Relaxed structures: BiNO4

One point defect at a time was put into BiNO4: O vacancy (site 1 of 3); Bi vacancy. The perfect cell has 48 atoms. Its lattice was held, and the atoms relaxed.

BiNO4 (Aem2), relaxed in rVV10 (our DFT code):
{"group": "Aem2", "cell": {"a": 9.609, "b": 5.809, "c": 5.856}, "sites": [["Bi", "4c", 0.1289, 0.25, 0.9831], ["N", "4c", 0.3581, 0.25, 0.3467], ["O", "4a", 0, 0, 0.1967], ["O", "4c", 0.4606, 0.25, 0.4662], ["O", "8d", 0.2977, 0.0607, 0.2755]]}

BiNO4 (Aem2), relaxed in LDA (CP2K):
{"group": "Aem2", "cell": {"a": 9.377, "b": 5.703, "c": 5.743}, "sites": [["Bi", "4c", 0.1304, 0.25, 0.9838], ["N", "4c", 0.3599, 0.25, 0.3454], ["O", "4a", 0, 0, 0.2001], ["O", "4c", 0.4638, 0.25, 0.4672], ["O", "8d", 0.2992, 0.0602, 0.2735]]}

A neutral O vacancy (site 1 of 3) in BiNO4 (Aem2), 48-atom cell, relaxed in rVV10 (our DFT code):
{"group": "C2", "cell": {"a": 11.619, "b": 11.713, "c": 9.609, "beta": 90.0}, "sites": [["Bi", "4c", 0.1126, 0.5084, 0.8895], ["Bi", "4c", 0.1257, 0.0124, 0.8681], ["Bi", "4c", 0.1261, 0.7693, 0.1293], ["Bi", "4c", 0.1328, 0.2495, 0.1353], ["N", "4c", 0.1204, 0.8267, 0.641], ["N", "4c", 0.1232, 0.5726, 0.3498], ["N", "4c", 0.1353, 0.0793, 0.364], ["N", "4c", 0.1359, 0.3243, 0.6516], ["O", "2a", 0, 0.1589, 0], ["O", "2a", 0, 0.671, 0], ["O", "2a", 0, 0.9098, 0], ["O", "4c", 0.0258, 0.8652, 0.6987], ["O", "4c", 0.0298, 0.6096, 0.2873], ["O", "4c", 0.0445, 0.1044, 0.2842], ["O", "4c", 0.054, 0.3422, 0.7501], ["O", "4c", 0.1134, 0.2682, 0.5493], ["O", "4c", 0.12, 0.5041, 0.4443], ["O", "4c", 0.1211, 0.766, 0.5395], ["O", "4c", 0.1259, 0.0247, 0.47], ["O", "4c", 0.215, 0.8615, 0.7028], ["O", "4c", 0.2188, 0.6155, 0.3011], ["O", "4c", 0.2312, 0.1195, 0.3165], ["O", "4c", 0.2328, 0.3696, 0.6783], ["O", "4c", 0.2493, 0.6495, 0.0034], ["O", "4c", 0.2496, 0.8998, 0.9954]]}
